Relaxed structures from a DFT study of S at the asymmetric 52.2° grain boundary (3 -4 0)/(2 -11 10) (Σ75) in bcc Mo

They can include metastable forms and reference structures, such as a clean host or a free molecule. Learned potentials proposed many of the starting structures, and made any amorphous part.

The guest in the perfect crystal (Mo143S), relaxed in r2SCAN:
144
Lattice="14.3525 0 0 -3.2855 13.9714 0 -6.0522 -6.5748 11.231" pbc="T T T"
Mo 2.76 3.492 0.002
Mo 5.533 6.987 0.002
Mo 8.302 10.485 0.002
Mo -0.366 3.145 0.315
Mo 2.422 6.612 0.313
Mo 5.187 10.103 0.315
Mo 7.95 13.596 0.31
Mo 10.897 2.736 0.626
Mo -0.691 6.231 0.625
Mo 2.072 9.729 0.627
Mo 4.851 13.221 0.623
Mo 7.778 2.364 0.938
Mo 10.547 5.858 0.938
Mo -1.036 9.354 0.941
Mo 1.732 12.841 0.94
Mo 7.435 5.48 1.25
Mo -1.395 12.48 1.24
Mo 4.669 1.992 1.253
Mo 10.2 8.967 1.25
Mo 1.545 1.598 1.55
Mo 4.321 5.102 1.561
Mo 7.092 8.602 1.56
Mo 9.867 12.091 1.559
Mo -1.547 1.234 1.873
Mo 1.213 4.725 1.876
Mo 3.977 8.221 1.874
Mo 6.745 11.712 1.874
Mo 9.683 0.857 2.185
Mo -1.904 4.356 2.187
Mo 0.863 7.845 2.185
Mo 3.631 11.338 2.184
Mo 6.572 0.481 2.497
Mo 9.341 3.971 2.494
Mo -2.248 7.466 2.498
Mo 0.517 10.961 2.496
Mo 3.453 0.103 2.81
Mo 6.222 3.596 2.81
Mo 8.991 7.097 2.812
Mo -2.593 10.588 2.806
Mo 3.11 3.218 3.12
Mo 5.878 6.714 3.124
Mo 8.655 10.221 3.111
Mo 0.335 -0.277 3.155
Mo 11.589 -0.647 3.427
Mo 0 2.839 3.427
Mo 2.767 6.333 3.433
Mo 5.541 9.83 3.436
Mo 8.473 -1.026 3.747
Mo -3.1 2.458 3.732
Mo -0.346 5.96 3.747
Mo 2.425 9.452 3.748
Mo 5.359 -1.402 4.057
Mo 8.136 2.092 4.056
Mo -3.458 5.576 4.058
Mo -0.692 9.079 4.056
Mo 2.251 -1.782 4.364
Mo 5.016 1.714 4.368
Mo 7.782 5.206 4.374
Mo -3.804 8.701 4.367
Mo -0.866 -2.159 4.688
Mo 1.905 1.34 4.679
Mo 4.669 4.83 4.682
Mo 7.434 8.322 4.682
Mo 10.377 -2.531 4.994
Mo -1.211 0.963 5.003
Mo 1.556 4.451 4.997
Mo 4.321 7.947 5.001
Mo 7.262 -2.906 5.304
Mo 10.034 0.583 5.301
Mo -1.556 4.075 5.302
Mo 1.208 7.57 5.304
Mo 4.149 -3.285 5.62
Mo 6.919 0.209 5.617
Mo -4.67 3.701 5.619
Mo -1.903 7.192 5.617
Mo 3.808 -0.169 5.93
Mo 6.568 3.326 5.932
Mo -5.017 6.817 5.931
Mo -2.248 10.307 5.93
Mo 0.696 -0.548 6.234
Mo 3.457 2.948 6.24
Mo 6.229 6.438 6.242
Mo -5.364 9.932 6.236
Mo 3.111 6.062 6.546
Mo -2.419 -0.922 6.554
Mo 0.344 2.568 6.553
Mo 5.881 9.558 6.557
Mo 8.819 -1.301 6.868
Mo -2.77 2.195 6.858
Mo 0.003 5.687 6.869
Mo 2.763 9.181 6.861
Mo 5.707 -1.679 7.179
Mo 8.472 1.821 7.177
Mo -3.117 5.309 7.178
Mo -0.343 8.801 7.18
Mo 2.59 -2.05 7.484
Mo 5.359 1.44 7.489
Mo -6.228 4.935 7.492
Mo -3.46 8.426 7.489
Mo -0.524 -2.43 7.801
Mo 2.245 1.071 7.799
Mo 5.016 4.561 7.807
Mo -6.579 8.047 7.805
Mo -3.636 -2.811 8.116
Mo -0.865 0.686 8.114
Mo 1.914 4.192 8.123
Mo 4.647 7.673 8.087
Mo 7.608 -3.188 8.428
Mo -3.979 0.306 8.424
Mo -1.203 3.805 8.423
Mo 1.558 7.296 8.428
Mo 4.509 -3.57 8.747
Mo 7.261 -0.063 8.737
Mo -4.322 3.427 8.74
Mo -1.561 6.919 8.737
Mo 4.151 -0.45 9.048
Mo 6.92 3.054 9.048
Mo -4.669 6.539 9.045
Mo 1.388 -3.937 9.05
Mo -1.728 -4.309 9.358
Mo 1.037 -0.82 9.36
Mo 3.804 2.665 9.359
Mo -7.796 6.178 9.378
Mo -4.852 -4.704 9.688
Mo -2.077 -1.199 9.673
Mo 0.696 2.3 9.675
Mo 3.46 5.786 9.668
Mo 6.402 -5.064 9.983
Mo -5.186 -1.575 9.983
Mo -2.42 1.92 9.985
Mo 0.344 5.411 9.986
Mo 3.285 -5.444 10.297
Mo 6.048 -1.944 10.296
Mo -5.533 1.54 10.297
Mo -2.767 5.036 10.297
Mo 0.17 -5.819 10.611
Mo 2.942 -2.331 10.609
Mo 5.706 1.172 10.61
Mo -5.886 4.661 10.607
Mo -2.899 -6.191 10.918
Mo -0.175 -2.703 10.921
Mo 2.591 0.789 10.921
Mo 5.346 4.251 10.92
S -5.807 -6.548 11.228
